Relaxed structures from a DFT study of Ge on Ga's site next to O on N's site in GaN (P63mc)

They can include metastable forms and reference structures, such as a clean host or a free molecule. Learned potentials proposed many of the starting structures, and made any amorphous part.

A periodic cell (Ga77GeN77O), relaxed in r2SCAN:
156
Lattice="11.1433 -2.7573 5.1844 -1.5919 -8.2718 10.3687 6.3676 -5.5145 -10.3687" pbc="T T T"
N 7.944 -6.429 -8.413
Ga 6.353 -7.354 -7.783
N 6.357 -7.364 -5.832
N 9.558 -7.357 -5.824
N 12.732 -7.337 -5.802
N 4.791 -4.599 -5.816
Ga 6.359 -9.2 -5.184
Ga 9.544 -9.191 -5.173
Ga 7.957 -6.456 -5.211
Ga 4.776 -6.437 -5.18
Ga 11.137 -6.426 -5.17
N 7.962 -6.479 -3.272
N 6.362 -9.199 -3.231
N 9.553 -9.203 -3.226
N 12.733 -9.194 -3.232
N 15.908 -9.188 -3.237
N 4.777 -6.426 -3.223
N 11.143 -6.434 -3.219
N 3.195 -3.676 -3.222
N 6.401 -3.696 -3.201
Ga 8.027 -4.636 -2.704
Ga 4.771 -10.115 -2.594
Ga 7.96 -10.114 -2.59
Ga 11.146 -10.12 -2.591
Ga 14.323 -10.112 -2.592
Ga 6.367 -7.356 -2.607
Ga 9.559 -7.365 -2.576
Ga 12.741 -7.355 -2.591
Ga 15.921 -7.352 -2.588
Ga 4.785 -4.59 -2.567
O 8.644 -4.995 -0.97
N 6.355 -12.86 -0.637
N 4.779 -10.1 -0.641
N 7.956 -10.111 -0.637
N 11.17 -10.147 -0.639
N 14.334 -10.122 -0.637
N 9.611 -7.451 -0.628
N 12.762 -7.367 -0.638
N 3.197 -7.337 -0.634
N 6.382 -7.325 -0.65
N 11.257 -4.598 -0.629
N 4.738 -4.547 -0.604
N 3.156 -1.825 -0.629
Ga 11.15 -11.973 0.003
Ga 14.324 -11.96 0.001
Ga 4.768 -11.941 -0.001
Ga 7.946 -11.943 0.003
Ga 3.19 -9.179 0.002
Ga 6.37 -9.18 -0.006
Ga 9.579 -9.249 0.008
Ga 12.744 -9.202 0.001
Ga 8.024 -6.508 -0.023
Ga 4.785 -6.405 0.008
Ga 11.165 -6.446 -0.014
Ga 14.343 -6.437 0.006
Ga 3.145 -3.655 0.017
Ge 6.44 -3.714 0.024
Ga 1.567 -0.909 0
N 6.367 -9.177 1.947
N 7.961 -6.415 1.921
N 11.148 -6.435 1.945
N 9.534 -3.688 1.921
N 9.527 -14.685 1.964
N 4.772 -11.942 1.953
N 7.951 -11.938 1.957
N 11.145 -11.95 1.956
N 14.326 -11.947 1.955
N 3.192 -9.185 1.954
N 9.556 -9.197 1.96
N 12.739 -9.192 1.956
N 1.592 -6.43 1.956
N 4.772 -6.419 1.958
N 3.151 -3.668 1.964
N 6.287 -3.63 2.008
Ga 6.362 -12.862 2.592
Ga 9.546 -12.853 2.594
Ga 12.737 -12.867 2.595
Ga 4.781 -10.104 2.594
Ga 7.957 -10.098 2.588
Ga 11.149 -10.111 2.598
Ga 14.33 -10.108 2.597
Ga 12.739 -7.352 2.592
Ga 3.184 -7.349 2.596
Ga 6.367 -7.338 2.584
Ga 9.555 -7.348 2.58
Ga 1.571 -4.593 2.597
Ga 4.73 -4.586 2.617
Ga 7.922 -4.575 2.566
Ga 11.139 -4.599 2.582
Ga 3.17 -1.831 2.597
Ga 6.338 -1.803 2.619
N 14.322 -15.622 4.537
N 6.377 -12.872 4.549
N 9.564 -12.865 4.541
N 12.745 -12.86 4.547
N 1.635 -10.115 4.55
N 7.963 -10.098 4.537
N 11.15 -10.108 4.549
N 6.367 -7.35 4.539
N 9.539 -7.348 4.534
N 12.715 -7.348 4.545
N 1.586 -4.595 4.549
N 7.945 -4.589 4.526
N 11.125 -4.59 4.537
N 4.792 -10.115 4.55
N 3.187 -7.355 4.55
N 4.762 -4.599 4.564
Ga 12.737 -14.698 5.191
Ga 4.788 -11.952 5.192
Ga 7.979 -11.938 5.157
Ga 11.151 -11.946 5.189
Ga 3.208 -9.193 5.194
Ga 6.374 -9.188 5.186
Ga 9.556 -9.186 5.179
Ga 12.739 -9.184 5.187
Ga 1.595 -6.431 5.187
Ga 4.775 -6.436 5.191
Ga 7.953 -6.426 5.177
Ga 11.126 -6.43 5.178
Ga 6.357 -3.67 5.181
Ga 9.535 -3.673 5.177
N 12.74 -14.703 7.143
N 7.999 -11.934 7.096
N 11.158 -11.948 7.138
N 3.191 -9.201 7.149
N 6.363 -9.2 7.144
N 9.554 -9.19 7.134
N 1.59 -6.438 7.14
N 4.776 -6.446 7.142
N 7.952 -6.435 7.133
N 11.128 -6.433 7.132
Ga 9.568 -12.869 7.791
Ga 12.747 -12.865 7.782
Ga 1.592 -10.11 7.789
Ga 4.777 -10.12 7.803
Ga 7.963 -10.114 7.761
Ga 11.147 -10.112 7.776
Ga -0.004 -7.352 7.779
Ga 3.182 -7.357 7.783
Ga 6.366 -7.361 7.781
Ga 9.543 -7.354 7.774
N 7.947 -10.144 9.718
N 11.151 -10.108 9.73
N 6.372 -7.383 9.734
N 9.544 -7.367 9.728
N 3.17 -7.34 9.735
N 4.715 -10.098 9.765
Ga 8.052 -11.973 10.346
Ga 11.205 -11.944 10.38
Ga 3.143 -9.171 10.386
Ga 6.353 -9.221 10.377
Ga 9.548 -9.205 10.363
N 11.148 -11.946 12.332
N 6.355 -9.194 12.328
N 9.542 -9.199 12.317
Ga 7.948 -10.117 12.952
